Relaxed point defects in Mg3CdO4 (Pmn21)

Each is one defect in a periodic cell, named by the atoms that it adds and removes. Nearby atoms may have rearranged, and its site needn't be the most stable one. Unless it was free, the lattice is the bulk crystal's, which may come from another functional.

One Mg vacancy (Cd20Mg59O80, charge -2), loosely relaxed in r2SCAN:
159
Lattice="-13.4097 0 0 -6.7048 -5.798 10.5382 -6.7048 11.596 5.2691" pbc="T T T"
O -11.889 1.707 0.777
Cd -13.322 4.791 2.475
Mg -10.044 -0.99 2.625
Cd -13.376 -0.888 2.606
Mg -11.712 1.949 2.647
Mg -15.077 1.952 2.637
Mg -5.018 1.952 2.648
Mg -10.052 4.766 2.646
Cd -6.73 4.822 2.633
Mg -3.331 4.767 2.638
Mg -3.356 -1.029 2.73
Mg -8.382 1.949 2.652
Cd -6.652 -0.97 2.769
O -3.347 0.937 3.043
O -10.026 0.928 3.11
O -10.072 6.72 3.117
O -6.694 1.167 3.329
O -15.181 3.797 3.297
O -4.896 3.798 3.312
O -13.395 6.917 3.317
O -6.704 6.939 3.289
O -13.417 1.169 3.356
O -11.595 3.785 3.358
O -8.503 3.774 3.363
Mg -15.008 -1.931 5.24
Mg -11.718 -1.939 5.26
Mg -8.355 -1.936 5.301
Cd -16.743 1.007 5.294
Mg -13.395 1.028 5.307
Cd -10.043 0.964 5.334
Mg -6.708 1.013 5.308
Mg -11.743 3.849 5.301
Mg -15.047 3.868 5.251
Mg -8.368 3.86 5.305
Mg -5.033 3.861 5.269
Cd -10.088 6.749 5.347
Cd -16.758 6.763 5.296
Mg -13.397 6.8 5.283
Mg -6.703 6.815 5.257
Mg -11.753 9.63 5.321
Mg -8.407 9.618 5.291
Mg -18.439 9.674 5.271
Mg -15.064 9.656 5.304
Mg -5.02 -1.945 5.596
O -20.156 10.624 5.636
O -13.359 -0.915 5.696
O -6.747 -0.894 5.732
O -13.397 4.874 5.724
O -6.693 4.884 5.699
O -13.398 10.659 5.743
O -10.055 -1.156 5.947
O -16.624 -1.076 5.865
O -5.159 2.031 5.947
O -16.748 4.649 5.924
O -18.574 7.817 5.931
O -14.947 7.801 5.945
O -8.248 7.78 5.946
O -16.745 10.438 5.931
O -14.929 2.044 5.967
O -11.854 2.013 5.995
O -8.24 2.031 5.982
O -10.057 4.638 5.97
O -11.885 7.808 6.027
O -10.077 10.404 6.006
Mg -18.44 -3.892 7.862
Mg -15.089 -3.85 7.901
Mg -11.722 -3.863 7.912
Mg -8.397 -3.869 7.904
O -18.323 -1.992 7.853
Mg -16.714 -0.992 7.858
Mg -10.062 -1.018 7.91
Cd -13.4 -0.944 7.942
Mg -18.418 1.957 7.906
Mg -15.093 1.961 7.925
Mg -8.392 1.965 7.934
Cd -20.107 4.845 7.939
Mg -16.752 4.79 7.892
Mg -10.064 4.792 7.927
Mg -8.368 7.747 7.905
Mg -18.427 7.765 7.894
Mg -15.094 7.755 7.909
Mg -11.712 1.947 7.953
Cd -13.404 4.828 7.954
Mg -11.731 7.766 8.013
Cd -6.708 -0.941 8.169
O -16.754 0.946 8.308
O -16.767 6.73 8.305
O -10.036 6.731 8.318
O -10.046 0.921 8.352
O -6.719 -4.675 8.539
O -21.864 9.591 8.549
O -13.406 -4.661 8.576
O -15.196 -2.015 8.563
O -11.603 -2.025 8.569
O -8.562 -2.05 8.579
O -20.107 1.233 8.589
O -13.41 1.164 8.587
O -18.291 3.806 8.58
O -15.227 3.801 8.595
O -11.591 3.791 8.617
O -8.513 3.817 8.595
O -13.437 6.934 8.575
O -20.095 6.954 8.571
O -18.3 9.604 8.561
O -15.222 9.589 8.591
O -11.578 9.583 8.747
Mg -20.129 -4.8 10.511
Mg -15.046 -1.959 10.531
Mg -11.75 -1.983 10.533
Mg -8.437 -1.984 10.544
Mg -18.439 3.861 10.542
Mg -20.092 6.826 10.536
Mg -13.434 6.775 10.536
Cd -10.069 -4.896 10.596
Cd -16.774 -4.772 10.56
Mg -13.409 -4.813 10.555
Cd -16.812 0.88 10.572
Cd -10 0.912 10.62
Mg -13.422 1.006 10.561
Mg -20.141 1.099 10.557
Mg -15.097 3.832 10.558
Mg -11.737 3.845 10.578
Mg -21.786 3.895 10.555
Cd -16.758 6.749 10.556
Cd -10.011 6.749 10.574
O -13.365 -0.937 10.931
O -20.449 -0.74 10.921
O -13.429 4.838 10.963
O -20.101 4.895 10.958
O -11.857 7.674 11.143
O -14.921 -3.803 11.224
O -11.869 -3.818 11.218
O -8.275 -3.83 11.208
O -10.118 -1.193 11.221
O -18.567 2.044 11.238
O -14.969 2.007 11.217
O -11.851 1.989 11.208
O -21.676 2.095 11.246
O -10.056 4.648 11.227
O -16.769 4.652 11.222
O -21.622 7.824 11.206
O -18.555 7.813 11.213
O -14.962 7.794 11.209
O -16.506 -1.055 11.303
Mg -21.775 1.931 13.199
Mg -18.43 1.929 13.2
Mg -15.117 1.912 13.175
Mg -11.719 1.929 13.17
Mg -23.454 4.774 13.196
Cd -20.108 4.827 13.213
Mg -16.774 4.763 13.189
Cd -13.429 4.807 13.221
O -23.459 0.917 13.587
O -23.447 6.715 13.564
O -16.772 6.698 13.6
O -11.595 3.773 13.84
O -21.909 3.782 13.875
O -18.31 3.777 13.89
O -15.245 3.758 13.859

One Cd vacancy (Cd19Mg60O80, charge -2), relaxed in r2SCAN:
159
Lattice="-13.4097 0 0 -6.7048 -5.798 10.5382 -6.7048 11.596 5.2691" pbc="T T T"
Mg -10.045 -1.034 2.648
Mg -3.364 -1.035 2.648
Mg -15.077 1.975 2.639
Mg -11.742 1.975 2.639
Mg -10.1 4.768 2.643
Mg -3.309 4.768 2.644
Cd -13.41 -0.973 2.665
Cd -6.704 -0.946 2.684
Mg -8.397 1.96 2.651
Mg -5.011 1.96 2.652
Cd -6.704 4.866 2.655
O -10.047 0.895 3.029
O -3.361 0.894 3.03
O -13.41 1.111 3.297
O -6.704 1.157 3.327
O -8.486 3.812 3.296
O -4.923 3.811 3.297
O -6.705 6.973 3.31
O -15.336 3.701 3.35
O -11.481 3.7 3.35
O -13.41 7.138 3.362
Mg -15.042 3.867 5.214
Mg -11.778 3.867 5.213
Mg -13.41 6.788 5.228
Mg -15.079 -1.94 5.28
Mg -11.74 -1.94 5.28
Mg -8.362 -1.919 5.334
Mg -5.048 -1.92 5.334
Cd -16.733 0.993 5.276
Mg -13.41 1.031 5.265
Cd -10.085 0.994 5.274
Mg -6.705 1.022 5.312
Mg -8.394 3.866 5.261
Mg -5.016 3.866 5.261
Cd -16.727 6.74 5.287
Cd -10.092 6.74 5.286
Mg -6.705 6.813 5.275
Mg -18.438 9.632 5.28
Mg -15.067 9.612 5.27
Mg -11.752 9.612 5.269
Mg -8.381 9.632 5.281
O -13.41 -0.922 5.683
O -6.705 4.876 5.687
O -20.115 10.648 5.677
O -13.41 10.656 5.695
O -6.705 -0.907 5.775
O -13.41 4.88 5.761
O -16.748 -1.129 5.94
O -10.071 -1.128 5.939
O -8.264 2.026 5.941
O -5.145 2.025 5.94
O -18.561 7.791 5.948
O -8.259 7.79 5.949
O -16.752 10.414 5.946
O -10.068 10.414 5.946
O -14.935 2.017 5.973
O -11.884 2.017 5.972
O -16.751 4.651 5.958
O -10.069 4.651 5.958
O -14.947 7.797 5.992
O -11.873 7.797 5.992
Mg -15.087 -3.857 7.92
Mg -11.732 -3.857 7.919
Mg -18.418 -3.846 7.939
Mg -8.402 -3.847 7.939
Mg -16.749 -1.008 7.914
Mg -10.07 -1.009 7.914
Cd -13.41 -0.934 7.936
Mg -18.418 1.969 7.91
Mg -15.091 1.964 7.922
Mg -11.727 1.963 7.921
Mg -8.401 1.969 7.911
Cd -20.114 4.824 7.933
Mg -16.742 4.791 7.911
Mg -10.076 4.791 7.912
Mg -18.424 7.731 7.911
Mg -15.081 7.75 7.942
Mg -11.737 7.749 7.942
Mg -8.394 7.73 7.911
Cd -13.409 4.855 7.953
Cd -6.705 -0.932 8.126
O -16.754 0.935 8.327
O -10.064 0.934 8.327
O -16.754 6.729 8.343
O -10.064 6.729 8.344
O -13.41 -4.675 8.57
O -6.705 -4.645 8.571
O -18.247 -2.031 8.587
O -15.199 -2.011 8.579
O -11.62 -2.012 8.578
O -8.572 -2.031 8.587
O -13.409 1.167 8.586
O -20.114 1.251 8.565
O -18.289 3.815 8.586
O -15.219 3.795 8.612
O -11.598 3.794 8.612
O -8.529 3.815 8.587
O -20.113 6.946 8.575
O -13.409 6.962 8.624
O -21.927 9.569 8.583
O -18.301 9.569 8.583
O -15.206 9.59 8.627
O -11.612 9.59 8.627
Mg -20.116 -4.793 10.545
Mg -13.41 -4.799 10.542
Mg -11.745 -1.95 10.549
Mg -15.076 -1.95 10.55
Mg -13.41 1.024 10.548
Mg -21.787 3.856 10.549
Mg -18.442 3.856 10.549
Mg -20.114 6.813 10.547
Cd -16.759 -4.859 10.595
Cd -10.063 -4.859 10.595
Mg -18.47 -1.933 10.584
Mg -8.352 -1.933 10.585
O -20.115 -0.913 10.623
Cd -16.775 0.945 10.587
Cd -10.045 0.945 10.587
Mg -20.115 1.013 10.566
Mg -15.077 3.851 10.561
Mg -11.743 3.85 10.561
Cd -16.756 6.765 10.588
Mg -13.41 6.825 10.579
Cd -10.062 6.765 10.589
O -13.411 -0.916 10.938
O -20.115 4.878 10.959
O -13.41 4.879 10.975
O -18.571 -3.815 11.198
O -14.944 -3.797 11.216
O -11.877 -3.797 11.217
O -8.251 -3.815 11.198
O -16.744 -1.154 11.199
O -10.076 -1.154 11.2
O -21.672 2.029 11.21
O -18.558 2.028 11.21
O -14.952 2.013 11.225
O -11.869 2.012 11.226
O -16.756 4.654 11.214
O -10.064 4.654 11.215
O -21.653 7.812 11.222
O -18.576 7.812 11.222
O -14.954 7.815 11.243
O -11.866 7.815 11.243
Mg -21.772 1.916 13.185
Mg -18.458 1.915 13.185
Mg -15.099 1.945 13.186
Mg -11.72 1.944 13.186
Mg -23.47 4.784 13.18
Cd -20.114 4.783 13.22
Mg -16.757 4.784 13.18
Cd -13.409 4.841 13.225
O -23.482 0.931 13.585
O -16.747 0.931 13.584
O -23.457 6.716 13.598
O -16.772 6.716 13.598
O -21.954 3.795 13.851
O -18.273 3.795 13.851
O -15.219 3.79 13.854
O -11.599 3.79 13.853
